Relaxed surfaces of Ba3Cu2O5 (Immm)

Miller indices refer to the conventional cell with roughly a = 3.9 Å, b = 4.1 Å, c = 21.2 Å. A slab's termination, or an adsorbate's site, needn't be the most stable one. Unless it was free, the lattice is the bulk crystal's, which may come from another functional.

A (001) slab with H added as an adsorbate (6 Ba, 4 Cu, 1 H and 10 O atoms, net moment 0.3 μB), relaxed in r2SCAN with the first 12 atoms held:
21
Lattice="0.3631 5.5557 0 -5.5676 0 0 0 0 23.5848" pbc="T T F"
Ba -2.784 0 6.655
O 0 0 6.674
O -2.602 2.778 6.674
Ba 0.182 2.778 6.655
O -4.085 1.389 8.528
O -1.12 4.167 8.528
Cu 0 0 8.58
Cu -2.602 2.778 8.58
Ba -2.784 0 10.542
O 0 0 10.542
O -2.602 2.778 10.542
Ba 0.182 2.778 10.542
Cu -2.603 2.777 12.484
Cu 0.362 5.551 12.543
O -3.942 1.525 12.783
O -1.265 4.033 12.78
O -5.191 5.549 14.444
Ba -2.789 0 14.571
Ba -5.384 2.779 14.572
O -2.605 2.779 15.645
H -2.613 2.783 16.61

A (001) slab (6 Ba, 4 Cu and 10 O atoms), relaxed in r2SCAN with the first 12 atoms held:
20
Lattice="0.3631 5.5557 0 -5.5676 0 0 0 0 23.5848" pbc="T T F"
Ba -2.784 0 6.655
O 0 0 6.674
O -2.602 2.778 6.674
Ba 0.182 2.778 6.655
O -4.085 1.389 8.528
O -1.12 4.167 8.528
Cu 0 0 8.58
Cu -2.602 2.778 8.58
Ba -2.784 0 10.542
O 0 0 10.542
O -2.602 2.778 10.542
Ba 0.182 2.778 10.542
Cu 0 0 12.506
Cu -2.602 2.778 12.508
O -4.083 1.391 12.559
O -1.121 4.165 12.559
Ba -2.784 0 14.432
O 0 0 14.411
O -2.602 2.778 14.414
Ba 0.181 2.778 14.432
